Relaxed surfaces of Pt2AlCu (I4/mmm)

Miller indices refer to the conventional cell with roughly a = 4.0 Å, c = 7.0 Å. A slab's termination, or an adsorbate's site, needn't be the most stable one. Unless it was free, the lattice is the bulk crystal's, which may come from another functional.

A (112) slab (4 Al, 4 Cu and 8 Pt atoms), relaxed in r2SCAN:
16
Lattice="4.4521 0 0 0 5.6586 0 0 0 20.7735" pbc="T T F"
Cu 0.282 2.829 6.959
Al 0.276 0 7.098
Pt 2.515 1.427 7.23
Pt 2.515 4.231 7.23
Pt 0.404 1.422 9.248
Pt 0.404 4.237 9.248
Cu 2.628 0 9.375
Al 2.648 2.829 9.365
Al 0.862 0 11.408
Cu 0.882 2.829 11.399
Pt 3.106 1.408 11.526
Pt 3.106 4.251 11.526
Pt 0.995 1.402 13.543
Pt 0.995 4.257 13.543
Al 3.234 2.829 13.676
Cu 3.228 0 13.814

A (112) slab with F added as an adsorbate (8 Al, 8 Cu, 1 F and 16 Pt atoms), relaxed in r2SCAN with the first 16 atoms held:
33
Lattice="4.4521 5.6586 0 -4.4521 5.6586 0 0 0 20.7735" pbc="T T F"
Cu 0.282 2.829 5.709
Cu 0.282 8.488 5.709
Al -4.176 5.659 5.848
Al 0.276 5.659 5.848
Pt -1.937 4.231 5.98
Pt 2.515 4.231 5.98
Pt -1.937 7.086 5.98
Pt 2.515 7.086 5.98
Pt 0.404 1.422 7.998
Pt 0.404 4.237 7.998
Pt 0.404 7.08 7.998
Pt 0.404 9.896 7.998
Al -1.805 2.829 8.115
Cu -1.824 5.659 8.125
Cu 2.628 5.659 8.125
Al -1.805 8.488 8.115
Cu 0.897 2.83 10.132
Al -3.584 5.662 10.132
Al 0.868 5.655 10.132
Cu 0.883 8.488 10.135
Pt 3.122 4.237 10.34
Pt -1.342 4.251 10.253
Pt -1.331 7.08 10.336
Pt 3.111 7.066 10.253
Pt 0.965 1.39 12.246
Pt 0.964 4.271 12.247
Pt 1.01 7.049 12.248
Pt 1.012 9.929 12.247
Al -1.225 2.83 12.403
Cu -1.234 5.643 12.561
Cu 3.218 5.678 12.561
Al -1.223 8.488 12.666
F -1.287 8.501 14.339
